Relaxed structures from a DFT study of Si(OEt)4 adsorbed on fluorinated monoclinic HfO2(001), with 7.6 bridging F per nm²

They can include metastable forms and reference structures, such as a clean host or a free molecule. Learned potentials proposed many of the starting structures, and made any amorphous part.

A slab (C8F16H20Hf32O60Si), relaxed in r2SCAN+rVV10 with the first 28 atoms held:
137
Lattice="10.179 0 0 0 10.3684 0 0 0 34" pbc="T T F"
F 4.031 1.17 5
F 9.121 1.17 5
F 4.032 6.354 5
F 9.121 6.354 5
O 4.256 3.743 5.235
O 9.346 3.743 5.235
O 4.256 8.927 5.235
O 9.346 8.927 5.235
F 1.398 0.967 5.609
F 6.487 0.967 5.609
F 1.398 6.151 5.609
F 6.488 6.151 5.609
Hf 3.034 4.912 6.149
Hf 8.123 4.912 6.149
Hf 3.034 10.096 6.149
Hf 8.123 10.096 6.149
Hf 0.001 2.387 6.374
Hf 5.09 2.387 6.374
Hf 0.001 7.572 6.374
Hf 5.09 7.572 6.374
O 1.676 3.53 6.748
O 6.765 3.53 6.748
O 1.676 8.714 6.748
O 6.765 8.714 6.748
O 3.606 1.24 7.465
O 8.695 1.24 7.466
O 3.606 6.424 7.466
O 8.695 6.424 7.465
O 4.035 3.889 7.776
O 9.13 3.888 7.776
O 4.039 9.072 7.76
O 9.128 9.073 7.762
O 0.852 1.599 8.259
O 5.942 1.601 8.261
O 0.858 6.776 8.265
O 5.938 6.782 8.269
Hf 2.454 2.78 8.67
Hf 7.547 2.778 8.668
Hf 2.465 7.956 8.662
Hf 7.55 7.956 8.655
Hf 4.704 0.227 9.105
Hf 9.786 0.23 9.105
Hf 4.715 5.403 9.123
Hf 9.818 5.401 9.123
O 1.255 9.394 9.441
O 6.353 9.403 9.436
O 1.285 4.217 9.48
O 6.37 4.223 9.454
O 3.131 1.325 10.048
O 8.236 6.504 10.049
O 8.222 1.327 10.055
O 3.134 6.502 10.085
O 3.604 9.022 10.311
O 8.689 9.032 10.321
O 8.718 3.848 10.363
O 3.629 3.851 10.362
O 5.472 0.949 10.945
O 0.396 0.963 10.933
O 0.401 6.127 10.969
O 5.481 6.112 10.966
Hf 2.058 10.151 11.243
Hf 2.08 4.949 11.348
Hf 7.156 4.939 11.313
Hf 7.124 10.131 11.27
Hf 4.314 2.428 11.748
Hf 9.398 2.406 11.742
Hf 4.262 7.553 11.732
Hf 9.332 7.559 11.698
O 0.872 3.525 12.128
O 5.984 3.505 12.112
O 5.872 8.747 12.101
O 0.773 8.781 12.118
O 2.737 1.292 12.624
O 7.822 1.278 12.634
O 7.771 6.478 12.623
O 2.641 6.514 12.725
O 3.128 9.142 12.848
O 8.216 9.115 12.889
O 8.299 3.949 12.978
O 3.223 3.957 12.97
O 0.001 1.612 13.644
O 4.976 6.867 13.622
O 10.072 6.878 13.601
O 5.098 1.61 13.659
Hf 1.594 7.961 13.859
Hf 1.718 2.717 13.977
Hf 6.819 2.719 14.005
Hf 6.708 7.929 13.959
Hf 3.746 0.214 14.216
Hf 8.827 0.215 14.233
Hf 8.822 5.467 14.385
Hf 3.814 5.452 14.554
F 0.337 4.144 14.73
F 5.428 4.115 14.679
F 0.316 9.399 14.773
F 5.393 9.391 14.786
O 7.355 6.492 15.104
O 2.482 1.292 15.167
O 7.609 1.35 15.189
O 1.995 6.374 15.26
F 2.819 8.932 15.267
F 2.783 3.828 15.403
F 7.878 9.058 15.355
F 7.872 3.912 15.452
O 4.453 5.936 16.304
O 9.788 6.199 16.381
Si 1.258 6.222 16.721
H 6.295 5.226 16.825
H 8 7.016 16.968
H 1.733 2.974 17.121
C 5.369 5.552 17.304
H 0.098 3.603 17.394
H 3.508 7.941 17.4
C 8.915 6.724 17.466
H 2.264 10.108 17.539
H 4.547 3.58 17.587
O 1.644 4.963 17.636
O 1.475 7.58 17.562
C 1.132 3.63 17.751
H 5.604 6.441 17.906
H 9.411 7.607 17.864
H 8.251 4.773 18.091
C 2.697 8.084 18.118
C 4.815 4.453 18.189
C 2.506 9.546 18.443
C 8.672 5.681 18.525
H 3.921 4.787 18.713
H 5.567 4.151 18.921
H 3.422 9.958 18.875
H 2.929 7.504 19.018
H 9.585 5.433 19.065
C 1.226 3.175 19.189
H 7.951 6.079 19.243
H 1.698 9.678 19.165
H 0.851 2.153 19.269
H 2.264 3.185 19.525
H 0.641 3.81 19.855

A slab (C8F16H20Hf32O60Si), relaxed in r2SCAN+rVV10 with the first 28 atoms held:
137
Lattice="10.179 0 0 0 10.3684 0 0 0 34" pbc="T T F"
F 4.031 1.17 5
F 9.121 1.17 5
F 4.032 6.354 5
F 9.121 6.354 5
O 4.256 3.743 5.235
O 9.346 3.743 5.235
O 4.256 8.927 5.235
O 9.346 8.927 5.235
F 1.398 0.967 5.609
F 6.487 0.967 5.609
F 1.398 6.151 5.609
F 6.488 6.151 5.609
Hf 3.034 4.912 6.149
Hf 8.123 4.912 6.149
Hf 3.034 10.096 6.149
Hf 8.123 10.096 6.149
Hf 0.001 2.387 6.374
Hf 5.09 2.387 6.374
Hf 0.001 7.572 6.374
Hf 5.09 7.572 6.374
O 1.676 3.53 6.748
O 6.765 3.53 6.748
O 1.676 8.714 6.748
O 6.765 8.714 6.748
O 3.606 1.24 7.465
O 8.695 1.24 7.466
O 3.606 6.424 7.466
O 8.695 6.424 7.465
O 4.035 3.888 7.771
O 9.127 3.889 7.769
O 4.037 9.075 7.771
O 9.13 9.074 7.769
O 0.853 1.6 8.265
O 5.942 1.597 8.263
O 0.851 6.782 8.268
O 5.942 6.781 8.264
Hf 2.461 2.774 8.667
Hf 7.552 2.769 8.661
Hf 2.457 7.966 8.669
Hf 7.55 7.958 8.661
Hf 4.706 0.229 9.117
Hf 9.81 0.221 9.118
Hf 4.702 5.41 9.11
Hf 9.794 5.409 9.113
O 6.355 4.212 9.446
O 6.362 9.409 9.443
O 1.257 4.2 9.465
O 1.284 9.416 9.453
O 3.138 6.51 10.05
O 3.132 1.326 10.069
O 8.234 1.324 10.056
O 8.231 6.51 10.052
O 8.702 3.842 10.341
O 3.624 9.039 10.346
O 8.711 9.033 10.335
O 3.61 3.84 10.35
O 5.484 6.129 10.946
O 0.397 0.944 10.974
O 5.474 0.949 10.962
O 0.392 6.124 10.956
Hf 2.049 4.932 11.291
Hf 7.123 4.927 11.278
Hf 2.082 10.149 11.323
Hf 7.141 10.136 11.277
Hf 9.381 2.399 11.728
Hf 4.301 7.595 11.72
Hf 9.395 7.592 11.714
Hf 4.256 2.383 11.766
O 5.894 3.554 12.129
O 0.869 8.716 12.091
O 5.936 8.736 12.105
O 0.801 3.572 12.17
O 7.794 1.289 12.642
O 2.725 6.466 12.617
O 7.795 6.472 12.623
O 2.714 1.265 12.695
O 3.125 3.932 12.93
O 8.238 3.937 12.916
O 3.226 9.099 12.943
O 8.265 9.131 12.909
O 5.085 6.845 13.643
O 10.117 6.885 13.65
O 5.077 1.647 13.669
O 10.11 1.695 13.674
Hf 6.767 2.76 14.007
Hf 1.68 7.926 13.969
Hf 6.798 7.925 13.978
Hf 1.547 2.838 14.103
Hf 3.748 5.44 14.225
Hf 8.781 5.468 14.232
Hf 8.8 0.261 14.266
Hf 3.852 0.193 14.356
F 5.447 4.256 14.732
F 0.339 4.417 14.698
F 0.308 9.436 14.672
F 5.478 9.346 14.752
O 2.432 1.349 15.139
O 2.474 6.545 15.148
O 7.548 1.399 15.196
O 7.556 6.586 15.194
F 2.905 3.93 15.37
F 7.889 3.963 15.384
F 2.666 9.091 15.351
F 7.894 9.13 15.394
O 1.026 2.482 16.408
O 4.063 0.598 16.471
Si 2.466 1.515 16.841
H 4.953 2.936 16.778
H 0.931 5.179 16.848
H 4.7 8.277 16.82
H 10.09 0.248 16.874
H 9.39 3.236 16.946
H 0.976 8.3 17.027
H 5.923 0.093 17.169
H 3.797 5.154 17.278
C 0.218 3.186 17.364
C 4.881 10.342 17.478
O 1.789 0.337 17.742
C 4.499 3.16 17.747
C 0.725 4.57 17.728
C 4.537 8.884 17.71
O 3.19 2.613 17.815
H 9.547 8.395 17.776
C 0.401 8.744 17.84
C 0.447 10.254 17.764
H 5.474 5.069 17.866
C 4.469 4.656 17.98
H 3.495 8.778 18.009
H 0.166 2.572 18.268
H 1.643 4.507 18.308
H 10.145 5.075 18.332
H 4.728 0.535 18.402
H 5.122 2.685 18.512
H 5.175 8.495 18.507
H 10.117 0.322 18.631
H 0.833 8.396 18.78
H 4.112 4.887 18.985

A slab (C8F16H20Hf32O60Si), relaxed in r2SCAN+rVV10 with the first 28 atoms held:
137
Lattice="10.179 0 0 0 10.3684 0 0 0 34" pbc="T T F"
F 4.031 1.17 5
F 9.121 1.17 5
F 4.032 6.354 5
F 9.121 6.354 5
O 4.256 3.743 5.235
O 9.346 3.743 5.235
O 4.256 8.927 5.235
O 9.346 8.927 5.235
F 1.398 0.967 5.609
F 6.487 0.967 5.609
F 1.398 6.151 5.609
F 6.488 6.151 5.609
Hf 3.034 4.912 6.149
Hf 8.123 4.912 6.149
Hf 3.034 10.096 6.149
Hf 8.123 10.096 6.149
Hf 0.001 2.387 6.374
Hf 5.09 2.387 6.374
Hf 0.001 7.572 6.374
Hf 5.09 7.572 6.374
O 1.676 3.53 6.748
O 6.765 3.53 6.748
O 1.676 8.714 6.748
O 6.765 8.714 6.748
O 3.606 1.24 7.465
O 8.695 1.24 7.466
O 3.606 6.424 7.466
O 8.695 6.424 7.465
O 4.037 3.89 7.773
O 9.13 3.889 7.768
O 4.035 9.072 7.772
O 9.127 9.074 7.768
O 0.851 1.599 8.268
O 5.943 1.594 8.261
O 0.853 6.786 8.265
O 5.943 6.778 8.262
Hf 2.456 2.782 8.67
Hf 7.55 2.774 8.661
Hf 2.461 7.958 8.668
Hf 7.551 7.954 8.66
Hf 4.702 0.227 9.111
Hf 9.794 0.226 9.113
Hf 4.706 5.414 9.117
Hf 9.812 5.404 9.116
O 6.358 4.218 9.449
O 1.288 4.234 9.451
O 1.26 9.389 9.461
O 6.35 9.391 9.452
O 3.139 1.326 10.05
O 8.23 1.327 10.052
O 3.134 6.51 10.069
O 8.236 6.509 10.052
O 8.711 3.85 10.334
O 8.699 9.03 10.337
O 3.625 3.856 10.352
O 3.611 9.023 10.355
O 5.488 0.954 10.943
O 0.392 0.94 10.957
O 0.398 6.126 10.971
O 5.479 6.14 10.96
Hf 2.084 4.966 11.326
Hf 7.141 4.953 11.277
Hf 2.051 10.119 11.29
Hf 7.121 10.112 11.279
Hf 4.302 2.411 11.725
Hf 9.398 2.412 11.714
Hf 9.38 7.585 11.719
Hf 4.258 7.563 11.771
O 0.878 3.525 12.086
O 5.926 3.568 12.126
O 5.886 8.747 12.145
O 0.804 8.757 12.156
O 2.729 1.282 12.618
O 7.794 1.292 12.621
O 7.795 6.476 12.635
O 2.722 6.45 12.693
O 8.267 3.947 12.902
O 3.122 9.116 12.936
O 8.238 9.123 12.912
O 3.227 3.92 12.957
O 5.09 1.647 13.641
O 10.114 6.884 13.649
O 10.115 1.712 13.653
O 5.083 6.813 13.684
Hf 1.691 2.735 13.972
Hf 6.791 2.747 13.982
Hf 6.769 7.945 14.011
Hf 1.543 8.029 14.092
Hf 3.753 0.242 14.231
Hf 8.778 0.292 14.226
Hf 8.818 5.449 14.251
Hf 3.848 5.371 14.382
F 0.343 4.272 14.647
F 0.343 9.616 14.672
F 5.452 4.122 14.815
F 5.438 9.417 14.766
O 2.473 1.342 15.147
O 2.402 6.522 15.121
O 7.552 1.407 15.192
O 7.576 6.591 15.185
F 2.7 3.872 15.373
F 7.914 3.946 15.376
F 2.908 9.099 15.387
F 7.888 9.156 15.378
O 0.968 7.671 16.357
O 3.987 5.791 16.527
H 0.929 0.021 16.784
H 9.91 5.47 16.783
Si 2.363 6.659 16.825
H 0.652 3.088 16.921
H 6.606 5.088 16.89
H 9.36 8.475 16.921
H 4.397 3.935 17.321
H 4.917 8.002 17.258
C 0.193 8.406 17.322
C 4.561 4.986 17.58
O 1.63 5.433 17.609
H 3.962 9.448 17.604
H 9.256 3.281 17.713
C 0.129 3.57 17.747
C 0.266 5.073 17.662
C 0.741 9.78 17.667
C 6.027 5.278 17.79
O 2.992 7.674 17.941
C 4.187 8.432 17.953
H 6.189 6.316 18.084
H 0.145 7.8 18.232
H 1.675 9.7 18.219
H 0.012 10.297 18.298
H 3.987 5.19 18.486
H 9.975 5.545 18.533
H 6.407 4.636 18.588
H 0.571 3.204 18.675
C 4.743 8.479 19.358
H 5.66 9.071 19.381
H 4.968 7.474 19.72
H 4.02 8.931 20.038

A slab (C8F16H20Hf32O60Si), relaxed in r2SCAN+rVV10 with the first 28 atoms held:
137
Lattice="10.179 0 0 0 10.3684 0 0 0 34" pbc="T T F"
F 4.031 1.17 5
F 9.121 1.17 5
F 4.032 6.354 5
F 9.121 6.354 5
O 4.256 3.743 5.235
O 9.346 3.743 5.235
O 4.256 8.927 5.235
O 9.346 8.927 5.235
F 1.398 0.967 5.609
F 6.487 0.967 5.609
F 1.398 6.151 5.609
F 6.488 6.151 5.609
Hf 3.034 4.912 6.149
Hf 8.123 4.912 6.149
Hf 3.034 10.096 6.149
Hf 8.123 10.096 6.149
Hf 0.001 2.387 6.374
Hf 5.09 2.387 6.374
Hf 0.001 7.572 6.374
Hf 5.09 7.572 6.374
O 1.676 3.53 6.748
O 6.765 3.53 6.748
O 1.676 8.714 6.748
O 6.765 8.714 6.748
O 3.606 1.24 7.465
O 8.695 1.24 7.466
O 3.606 6.424 7.466
O 8.695 6.424 7.465
O 4.036 3.888 7.768
O 9.13 3.89 7.767
O 4.037 9.076 7.772
O 9.131 9.074 7.769
O 0.852 1.598 8.265
O 5.932 1.614 8.28
O 0.851 6.785 8.263
O 5.935 6.795 8.277
Hf 2.46 2.773 8.665
Hf 7.555 2.773 8.664
Hf 2.458 7.961 8.666
Hf 7.55 7.963 8.664
Hf 4.709 0.225 9.116
Hf 9.803 0.223 9.118
Hf 4.706 5.404 9.111
Hf 9.794 5.412 9.111
O 1.269 4.221 9.446
O 6.37 4.227 9.436
O 6.383 9.437 9.421
O 1.28 9.407 9.457
O 3.139 1.325 10.059
O 8.231 1.325 10.061
O 3.138 6.512 10.053
O 8.223 6.512 10.059
O 3.611 3.842 10.34
O 8.709 3.845 10.338
O 3.626 9.031 10.349
O 8.718 9.03 10.343
O 0.393 6.141 10.948
O 0.4 0.947 10.96
O 5.461 0.907 10.996
O 5.454 6.079 10.97
Hf 7.143 4.943 11.28
Hf 2.049 4.95 11.279
Hf 2.071 10.139 11.303
Hf 7.138 10.106 11.29
Hf 4.289 2.402 11.741
Hf 9.376 2.393 11.727
Hf 4.309 7.585 11.722
Hf 9.38 7.589 11.734
O 6.014 8.596 12.005
O 5.935 3.536 12.101
O 0.81 3.571 12.118
O 0.841 8.742 12.121
O 7.783 1.274 12.647
O 7.814 6.449 12.65
O 2.711 6.482 12.639
O 2.704 1.305 12.654
O 8.258 3.921 12.921
O 3.15 3.956 12.914
O 3.192 9.146 12.946
O 8.263 9.11 12.936
O 10.175 6.84 13.647
O 10.133 1.671 13.652
O 4.999 1.774 13.699
O 5.059 6.859 13.674
Hf 1.657 2.765 13.994
Hf 6.764 2.768 13.998
Hf 6.766 7.929 14.044
Hf 1.682 7.961 13.988
Hf 8.844 5.434 14.241
Hf 3.707 5.458 14.247
Hf 3.73 0.3 14.341
Hf 8.8 0.259 14.259
F 5.596 9.633 14.288
F 5.41 4.271 14.737
F 0.317 4.223 14.793
F 0.32 9.422 14.756
O 2.364 1.399 15.191
O 7.578 1.43 15.193
O 2.452 6.583 15.181
O 7.663 6.598 15.199
F 2.808 3.951 15.399
F 7.834 3.983 15.394
F 2.785 9.113 15.405
F 7.886 9.164 15.414
H 4.69 2.387 16.1
H 5.532 6.097 16.178
O 4.688 0.359 16.414
O 5.445 8.123 16.363
C 4.874 1.72 16.941
C 5.292 6.808 16.971
H 5.921 1.808 17.235
H 4.252 6.694 17.281
Si 5.222 9.435 17.337
H 2.204 7.49 17.429
H 2.425 9.955 17.636
H 2.881 1.972 17.68
H 7.274 6.768 17.777
H 8.157 1.588 17.96
C 3.904 2.054 18.046
O 6.639 9.778 18.005
C 6.256 6.571 18.111
H 4.076 3.089 18.35
H 6.185 5.526 18.421
C 1.997 7.982 18.38
H 0.918 8.14 18.447
O 4.135 9.139 18.496
C 2.707 9.312 18.473
H 9.081 0.209 18.565
C 8.294 0.924 18.816
H 4.032 1.413 18.92
H 6.023 7.2 18.972
C 7.012 0.189 19.135
H 2.298 7.324 19.198
H 6.215 0.891 19.403
H 2.448 9.825 19.403
H 8.62 1.515 19.674
H 7.149 9.881 19.985

A slab (C8F16H20Hf32O60Si), relaxed in r2SCAN+rVV10 with the first 28 atoms held:
137
Lattice="10.179 0 0 0 10.3684 0 0 0 34" pbc="T T F"
F 4.031 1.17 5
F 9.121 1.17 5
F 4.032 6.354 5
F 9.121 6.354 5
O 4.256 3.743 5.235
O 9.346 3.743 5.235
O 4.256 8.927 5.235
O 9.346 8.927 5.235
F 1.398 0.967 5.609
F 6.487 0.967 5.609
F 1.398 6.151 5.609
F 6.488 6.151 5.609
Hf 3.034 4.912 6.149
Hf 8.123 4.912 6.149
Hf 3.034 10.096 6.149
Hf 8.123 10.096 6.149
Hf 0.001 2.387 6.374
Hf 5.09 2.387 6.374
Hf 0.001 7.572 6.374
Hf 5.09 7.572 6.374
O 1.676 3.53 6.748
O 6.765 3.53 6.748
O 1.676 8.714 6.748
O 6.765 8.714 6.748
O 3.606 1.24 7.465
O 8.695 1.24 7.466
O 3.606 6.424 7.466
O 8.695 6.424 7.465
O 4.036 3.889 7.776
O 9.13 3.889 7.776
O 4.039 9.071 7.76
O 9.127 9.072 7.762
O 0.851 1.601 8.26
O 5.943 1.601 8.26
O 0.856 6.779 8.268
O 5.938 6.782 8.27
Hf 2.453 2.781 8.669
Hf 7.547 2.778 8.668
Hf 2.466 7.955 8.661
Hf 7.551 7.955 8.655
Hf 4.705 0.226 9.103
Hf 9.786 0.229 9.104
Hf 4.715 5.403 9.124
Hf 9.817 5.402 9.124
O 1.258 9.396 9.437
O 6.354 9.401 9.436
O 1.288 4.224 9.474
O 6.37 4.224 9.453
O 3.132 1.325 10.046
O 8.222 1.326 10.054
O 3.134 6.502 10.087
O 8.234 6.505 10.055
O 3.607 9.021 10.31
O 8.69 9.029 10.322
O 8.718 3.847 10.36
O 3.628 3.85 10.363
O 5.473 0.946 10.942
O 0.395 0.958 10.93
O 0.397 6.123 10.977
O 5.481 6.112 10.969
Hf 2.059 10.15 11.239
Hf 2.079 4.95 11.347
Hf 7.157 4.938 11.313
Hf 7.123 10.126 11.271
Hf 4.314 2.424 11.743
Hf 9.399 2.404 11.737
Hf 4.266 7.554 11.736
Hf 9.327 7.559 11.705
O 0.881 3.513 12.109
O 5.982 3.503 12.105
O 5.873 8.746 12.107
O 0.774 8.776 12.11
O 2.74 1.288 12.62
O 7.819 1.277 12.631
O 7.767 6.474 12.637
O 2.643 6.512 12.73
O 3.128 9.142 12.845
O 8.217 9.11 12.89
O 8.296 3.949 12.974
O 3.222 3.953 12.974
O 0.005 1.606 13.633
O 4.98 6.867 13.631
O 10.069 6.886 13.619
O 5.101 1.607 13.651
Hf 1.593 7.975 13.858
Hf 1.721 2.711 13.971
Hf 6.815 2.722 13.998
Hf 6.714 7.921 13.976
Hf 3.751 0.213 14.213
Hf 8.824 0.221 14.228
Hf 8.82 5.465 14.39
Hf 3.799 5.454 14.536
F 0.326 4.12 14.681
F 5.41 4.113 14.663
F 0.321 9.415 14.762
F 5.395 9.392 14.786
O 7.385 6.512 15.144
O 2.496 1.3 15.167
O 7.613 1.364 15.185
O 1.995 6.403 15.258
F 2.824 8.94 15.264
F 2.738 3.85 15.416
F 7.854 3.918 15.447
F 7.871 9.083 15.351
O 4.436 5.92 16.304
O 9.819 6.025 16.398
Si 1.27 6.282 16.72
H 6.273 5.323 16.942
H 0.807 3.429 17.052
H 7.631 7.606 17.219
H 4.954 4.214 17.328
C 5.233 5.274 17.273
H 8.245 5.212 17.448
H 3.154 2.762 17.502
O 1.296 7.715 17.455
C 8.988 5.986 17.625
O 1.81 5.13 17.706
H 3.348 7.941 17.696
H 2.373 9.411 17.77
C 1.324 3.802 17.941
C 8.369 7.317 17.96
H 9.132 8.09 18.032
C 2.415 8.364 18.077
C 2.462 2.89 18.33
H 9.643 5.654 18.433
H 2.064 1.908 18.596
C 5.069 5.914 18.635
H 5.345 6.97 18.601
H 0.591 3.853 18.753
H 7.878 7.222 18.932
H 4.035 5.832 18.972
H 2.995 3.294 19.192
H 5.713 5.415 19.364
C 2.315 8.231 19.579
H 2.331 7.181 19.876
H 1.389 8.68 19.943
H 3.157 8.737 20.057

The free adsorbate (C8H20O4Si), relaxed in r2SCAN+rVV10:
33
C8H20O4Si
Si 0.002 0.003 -0.025
C 1.844 -3.044 -0.461
C 2.12 -1.564 -0.618
O 0.953 -0.855 -1.028
H 1.424 -3.453 -1.381
H 1.141 -3.222 0.353
H 2.77 -3.576 -0.238
H 2.878 -1.397 -1.388
H 2.507 -1.154 0.322
C -1.82 3.052 -0.43
C -2.089 1.583 -0.675
O -0.901 0.889 -1.049
H -2.756 3.576 -0.229
H -1.161 3.187 0.428
H -1.351 3.505 -1.304
H -2.532 1.13 0.219
H -2.8 1.457 -1.496
C -1.872 -3.072 0.439
C -2.115 -1.581 0.519
O -0.946 -0.888 0.952
H -1.141 -3.303 -0.336
H -1.5 -3.449 1.393
H -2.802 -3.591 0.201
H -2.448 -1.201 -0.454
H -2.903 -1.362 1.247
C 1.841 3.056 0.563
C 2.09 1.568 0.67
O 0.9 0.865 1.023
H 1.404 3.438 1.486
H 2.782 3.581 0.383
H 1.162 3.277 -0.261
H 2.495 1.186 -0.274
H 2.825 1.36 1.453
